Relaxed point defects in InAs2O6 (Cc)

Each is one defect in a periodic cell, named by the atoms that it adds and removes. Nearby atoms may have rearranged, and its site needn't be the most stable one. Unless it was free, the lattice is the bulk crystal's, which may come from another functional.

One O vacancy (As24In12O71), relaxed in HSE06:
107
Lattice="2.7238 4.4955 7.4107 4.9893 8.991 -7.3634 -12.7024 4.4955 7.316" pbc="T T T"
O 3.634 10.54 -4.497
As 2.208 9.849 -4.037
O 2.337 8.167 -3.914
O -1.682 10.085 -2.607
O 1.654 10.302 -2.543
In 2.617 6.812 -2.185
As 5.265 11.154 -2.114
In -0.083 11.137 -1.827
O -1.241 7.599 -1.735
O 3.71 11.942 -1.715
O 6.345 12.474 -1.62
O 4.095 8.098 -1.321
O 1.225 7.467 -0.754
O 2.989 5.279 -0.731
O -2.467 5.644 -0.541
O 5.529 10.292 -0.533
As 2.86 12.603 -0.373
As -2.592 13.209 -0.364
As -0.297 7.983 -0.345
O 1.301 11.916 -0.273
O -1.243 12.192 -0.307
O -0.028 0.852 -0.203
O 1.255 3.183 -0.232
O -0.247 9.684 -0.184
O -1.352 3.062 -0.053
O -3.898 7.706 0.899
O -0.935 7.39 1.048
O 3.588 12.199 1.049
O 6.66 12.247 1.119
O -3.006 13.616 1.202
O 4.601 9.031 1.383
In 0.106 2.21 1.502
O -3.159 4.341 1.472
In 0.064 11.117 1.452
As -4.885 11.339 1.525
As 2.821 6.867 1.565
O 1.283 6.033 1.924
In -2.636 6.43 1.928
O -6.583 10.888 1.851
In 5.112 11.081 1.92
O -5.995 5.558 2.208
O 3.75 14.775 2.205
O -4.249 9.876 2.312
O -6.193 14.333 2.309
O 1.509 9.845 2.38
O -1.632 10.581 2.562
O -7.202 8.395 2.773
O 0.347 12.6 2.927
O 0.524 3.701 2.962
O -4.547 12.277 3.05
O 3.022 7.713 3.169
As -7.239 10.012 3.177
As 0.449 5.349 3.269
As -2.858 9.769 3.329
O -1.164 5.82 3.388
O -8.857 10.482 3.393
As 0.326 14.21 3.363
O -2.527 8.126 3.495
As 2.583 9.345 3.538
As -5.114 13.851 3.465
O -1.25 14.808 3.49
O -5.134 3.331 3.597
O -3.841 14.94 3.629
O -3.778 5.815 3.694
O 3.923 10.352 3.688
As -5.419 5.226 3.781
O -6.438 10.398 4.559
O 1.11 5.907 4.671
O -3.299 10.347 4.82
O -5.612 13.429 5.005
As -7.528 6.933 5.144
O 2.047 8.983 5.082
In -2.528 6.725 5.195
In -2.441 15.785 5.203
As 0.188 10.949 5.261
In 2.633 6.926 5.612
O -9.21 7.328 5.553
In -4.957 11.427 5.571
O -1.213 12.024 5.568
O -8.713 3.666 5.931
O -6.872 8.278 6.106
O -4.291 7.356 6.221
O -1.143 7.928 6.223
O -7.084 5.778 6.483
O -3.89 16.381 6.614
O -2.255 5.234 6.66
O -2.001 14.312 6.675
As -9.824 8.148 6.939
As -5.424 8.228 7.046
As -1.984 12.663 6.961
As -5.289 17.169 7.029
O -3.578 12.112 7.102
O -5.01 9.857 7.2
As -7.565 13.142 7.157
As -0.028 8.484 7.301
O -6.222 12.142 7.334
O -9.092 7.59 8.302
O -5.873 7.656 8.535
In -4.834 11.235 8.887
In -7.54 6.609 9.274
As -2.431 7.106 9.324
O -8.746 10.075 9.357
O -3.856 6.025 9.457
O -6.284 10.578 10.347
As -7.73 9.84 10.725
O -7.522 8.164 10.853
O -8.5 10.269 12.121
